Relaxed structures from a DFT study of these cases:
- diethylzinc adsorbed on a full inhibitor layer of (dimethylamino)trimethylsilane (bound by SiMe3(NMe2) → SiC5H14N* + ½ H2; 2.0 per nm²) on bare Mo(110)
- the reaction ZnEt2 → C4H9Zn* + H* (by C-H scission; ZnEt2 = diethylzinc) at a full inhibitor layer of (dimethylamino)trimethylsilane (bound by SiMe3(NMe2) → SiC5H14N* + ½ H2; 2.0 per nm²) on bare Mo(110)
- the reaction ZnEt2 → ZnEt* + Et* (ZnEt2 = diethylzinc) at a full inhibitor layer of (dimethylamino)trimethylsilane (bound by SiMe3(NMe2) → SiC5H14N* + ½ H2; 2.0 per nm²) on bare Mo(110)
- diethylzinc adsorbed on a full inhibitor layer of (dimethylamino)trimethylsilane (bound by SiMe3(NMe2) → SiC5H14N* + ½ H2; 2.0 per nm²), less one molecule per cell, on bare Mo(110)
- the reaction ZnEt2 → ZnEt* + Et* (ZnEt2 = diethylzinc) at a full inhibitor layer of (dimethylamino)trimethylsilane (bound by SiMe3(NMe2) → SiC5H14N* + ½ H2; 2.0 per nm²), less one molecule per cell, on bare Mo(110)

They can include metastable forms and reference structures, such as a clean host or a free molecule. Learned potentials proposed many of the starting structures, and made any amorphous part.

A slab (C14H38Mo88N2Si2Zn), relaxed in r2SCAN+rVV10 with the first 44 atoms held:
145
Lattice="12.9631 0 0 -6.1003 11.8623 0 0 0 25" pbc="T T F"
Mo 6.482 0 6
Mo 9.15 0.539 6
Mo 11.819 1.078 6
Mo 1.525 1.618 6
Mo 4.194 2.157 6
Mo 6.863 2.696 6
Mo 9.532 3.235 6
Mo -0.762 3.774 6
Mo 1.906 4.314 6
Mo 4.575 4.853 6
Mo 7.244 5.392 6
Mo -3.05 5.931 6
Mo -0.381 6.47 6
Mo 2.288 7.01 6
Mo 4.957 7.549 6
Mo 7.625 8.088 6
Mo -2.669 8.627 6
Mo 0 9.166 6
Mo 2.669 9.706 6
Mo 5.338 10.245 6
Mo -4.957 10.784 6
Mo -2.288 11.323 6
Mo 0 0 8.223
Mo 2.669 0.539 8.223
Mo 5.338 1.078 8.223
Mo 8.007 1.618 8.223
Mo 10.676 2.157 8.223
Mo 0.381 2.696 8.223
Mo 3.05 3.235 8.223
Mo 5.719 3.774 8.223
Mo 8.388 4.314 8.223
Mo -1.906 4.853 8.223
Mo 0.763 5.392 8.223
Mo 3.431 5.931 8.223
Mo 6.1 6.47 8.223
Mo 8.769 7.01 8.223
Mo -1.525 7.549 8.223
Mo 1.144 8.088 8.223
Mo 3.813 8.627 8.223
Mo 6.482 9.166 8.223
Mo -3.813 9.706 8.223
Mo -1.144 10.245 8.223
Mo 1.525 10.784 8.223
Mo 4.194 11.323 8.223
Mo 6.488 0.005 10.448
Mo -0.762 3.756 10.431
Mo 2.301 7.012 10.434
Mo 7.614 8.101 10.425
Mo -2.29 11.323 10.444
Mo 9.143 0.549 10.451
Mo 11.816 1.088 10.463
Mo 1.531 1.627 10.464
Mo 4.193 2.138 10.463
Mo 6.877 2.71 10.467
Mo 9.538 3.237 10.468
Mo 1.897 4.303 10.458
Mo 4.573 4.844 10.455
Mo 7.242 5.404 10.474
Mo 9.897 5.926 10.477
Mo -0.392 6.457 10.475
Mo 4.968 7.561 10.461
Mo -2.685 8.607 10.474
Mo -0.007 9.161 10.464
Mo 2.687 9.717 10.468
Mo 5.331 10.244 10.456
Mo -4.943 10.798 10.466
Mo 0.053 0.073 12.573
Mo 5.345 1.08 12.595
Mo 8.029 1.596 12.563
Mo 10.694 2.158 12.597
Mo 3.02 3.298 12.621
Mo 5.696 3.77 12.582
Mo -1.944 4.844 12.583
Mo 0.769 5.436 12.575
Mo 3.437 5.956 12.552
Mo 6.119 6.463 12.577
Mo 8.806 6.959 12.622
Mo 1.139 8.075 12.584
Mo 6.494 9.194 12.597
Mo -3.829 9.692 12.592
Mo -1.141 10.226 12.564
Mo 1.495 10.767 12.621
Mo 4.216 11.316 12.619
Mo 2.694 0.52 12.698
Mo 0.41 2.689 12.669
Mo -1.519 7.597 12.709
Mo 3.834 8.636 12.702
Mo 8.316 4.246 12.765
C -2.707 6.349 14.364
C 4.851 9.715 14.402
H -2.065 5.403 14.533
C 1.551 3.182 14.568
H 3.334 8.062 14.633
H 2.637 3.51 14.661
Zn 0.159 9.307 14.738
H 5.933 9.582 14.676
H 4.632 10.781 14.684
H -2.053 7.12 14.851
H 1.048 4.037 15.05
H 12.659 0.075 15.06
H 4.928 0.401 15.067
N 2.814 0.563 15.107
N 8.317 4.263 15.149
H 6.789 7.13 15.247
C 3.986 8.786 15.237
H 4.313 2.062 15.276
H 8.789 2.205 15.296
H 6.26 4.795 15.296
H -2.649 10.425 15.33
H -4.411 10.634 15.304
H 6.607 3.061 15.402
H 10.19 3.279 15.377
C 4.151 1.019 15.55
Si 8.962 5.896 15.643
Si 1.528 1.703 15.695
C 9.15 3.161 15.692
C 6.956 4.055 15.698
C -3.474 11.066 15.663
H 3.254 9.33 15.834
C -0.066 0.746 15.895
H 4.579 8.117 15.862
H 12.057 1.439 15.98
C 7.571 7.091 16.009
H 7.996 8.098 16.067
H 4.271 0.902 16.636
C 0.024 9.453 16.706
H -0.027 0.136 16.804
H 9.098 3.131 16.787
H 6.957 4.113 16.796
H -3.475 11.081 16.764
H -1.988 8.641 16.897
H 7.124 6.852 16.979
H -0.242 10.487 16.957
H -0.719 7.439 17.063
H 1.019 9.281 17.133
H -2.233 5.087 17.244
C 9.8 5.655 17.307
C -0.983 8.474 17.3
C 1.986 2.245 17.436
H 2.862 2.896 17.457
H -2.924 6.632 17.732
H 1.15 2.814 17.854
H 9.139 5.147 18.015
H 2.169 1.403 18.109
H -1.062 8.544 18.393

A slab (C14H38Mo88N2Si2Zn), relaxed in r2SCAN+rVV10 with the first 44 atoms held:
145
Lattice="12.9631 0 0 -6.1003 11.8623 0 0 0 25" pbc="T T F"
Mo 6.482 0 6
Mo 9.15 0.539 6
Mo 11.819 1.078 6
Mo 1.525 1.618 6
Mo 4.194 2.157 6
Mo 6.863 2.696 6
Mo 9.532 3.235 6
Mo -0.762 3.774 6
Mo 1.906 4.314 6
Mo 4.575 4.853 6
Mo 7.244 5.392 6
Mo -3.05 5.931 6
Mo -0.381 6.47 6
Mo 2.288 7.01 6
Mo 4.957 7.549 6
Mo 7.625 8.088 6
Mo -2.669 8.627 6
Mo 0 9.166 6
Mo 2.669 9.706 6
Mo 5.338 10.245 6
Mo -4.957 10.784 6
Mo -2.288 11.323 6
Mo 0 0 8.223
Mo 2.669 0.539 8.223
Mo 5.338 1.078 8.223
Mo 8.007 1.618 8.223
Mo 10.676 2.157 8.223
Mo 0.381 2.696 8.223
Mo 3.05 3.235 8.223
Mo 5.719 3.774 8.223
Mo 8.388 4.314 8.223
Mo -1.906 4.853 8.223
Mo 0.763 5.392 8.223
Mo 3.431 5.931 8.223
Mo 6.1 6.47 8.223
Mo 8.769 7.01 8.223
Mo -1.525 7.549 8.223
Mo 1.144 8.088 8.223
Mo 3.813 8.627 8.223
Mo 6.482 9.166 8.223
Mo -3.813 9.706 8.223
Mo -1.144 10.245 8.223
Mo 1.525 10.784 8.223
Mo 4.194 11.323 8.223
Mo -0.762 3.757 10.434
Mo 2.298 7.014 10.435
Mo 7.614 8.101 10.426
Mo -2.292 11.324 10.439
Mo 6.487 0.003 10.453
Mo 9.14 0.547 10.454
Mo 11.814 1.087 10.459
Mo 1.529 1.628 10.461
Mo 4.194 2.135 10.461
Mo 6.878 2.711 10.466
Mo 9.536 3.236 10.468
Mo 1.897 4.306 10.458
Mo 4.574 4.845 10.454
Mo 7.243 5.404 10.474
Mo 9.896 5.924 10.473
Mo -0.391 6.455 10.469
Mo 4.968 7.56 10.46
Mo -2.68 8.611 10.472
Mo -0.003 9.164 10.46
Mo 2.689 9.718 10.465
Mo 5.33 10.244 10.455
Mo -4.941 10.798 10.466
Mo 0.052 0.073 12.568
Mo 5.339 1.079 12.594
Mo 8.028 1.6 12.567
Mo 10.691 2.158 12.6
Mo 3.025 3.297 12.608
Mo 5.698 3.773 12.584
Mo -1.947 4.84 12.576
Mo 0.779 5.428 12.58
Mo 3.451 5.959 12.553
Mo 6.121 6.467 12.579
Mo 8.798 6.961 12.615
Mo 1.15 8.065 12.567
Mo 6.492 9.199 12.599
Mo -3.824 9.703 12.589
Mo -1.138 10.231 12.579
Mo 1.479 10.759 12.633
Mo 4.216 11.322 12.62
Mo 2.682 0.528 12.712
Mo 0.402 2.683 12.666
Mo -1.524 7.598 12.68
Mo 3.835 8.641 12.698
Mo 8.315 4.246 12.777
C -2.681 6.372 14.336
C 4.842 9.723 14.405
C 1.543 3.278 14.533
H -2.05 5.421 14.518
H 2.64 3.576 14.624
H 3.328 8.067 14.632
Zn 0.071 9.199 14.735
H 5.923 9.592 14.683
H 4.623 10.791 14.684
H -2.015 7.143 14.812
H 1.068 4.153 15.012
H 4.861 0.373 15.117
N 2.759 0.631 15.13
H 12.54 0.281 15.167
N 8.35 4.315 15.179
C 3.97 8.797 15.238
H 4.325 2.063 15.274
H 6.298 4.858 15.337
H 6.83 7.184 15.274
H 8.817 2.259 15.36
H 6.634 3.123 15.447
H 10.222 3.328 15.4
H -2.798 10.468 15.376
H -4.547 10.761 15.358
C 4.112 1.036 15.578
Si 9.006 5.951 15.64
Si 1.51 1.826 15.703
C 9.187 3.221 15.732
C 6.991 4.117 15.737
C -3.59 11.151 15.706
H 3.23 9.342 15.826
H 4.56 8.135 15.874
C -0.109 0.936 15.985
C 7.625 7.152 16.022
H 12.057 1.677 16.103
H 8.053 8.158 16.065
H -0.054 6.564 16.272
H 1.562 7.157 16.587
H 4.214 0.948 16.668
C 0.033 8.716 16.655
H 9.151 3.214 16.829
H 7.001 4.178 16.836
H -3.584 11.184 16.807
H -0.056 0.342 16.903
C 0.514 7.28 16.878
H 7.195 6.92 17.003
H -0.999 8.833 17.009
H -2.149 5.136 17.186
H 0.638 9.42 17.237
C 9.932 5.774 17.265
C 2.024 2.433 17.408
H 2.927 3.046 17.378
H -2.685 6.765 17.573
H 1.22 3.059 17.806
H 0.427 6.96 17.924
H 2.185 1.619 18.12
H 9.298 5.386 18.067
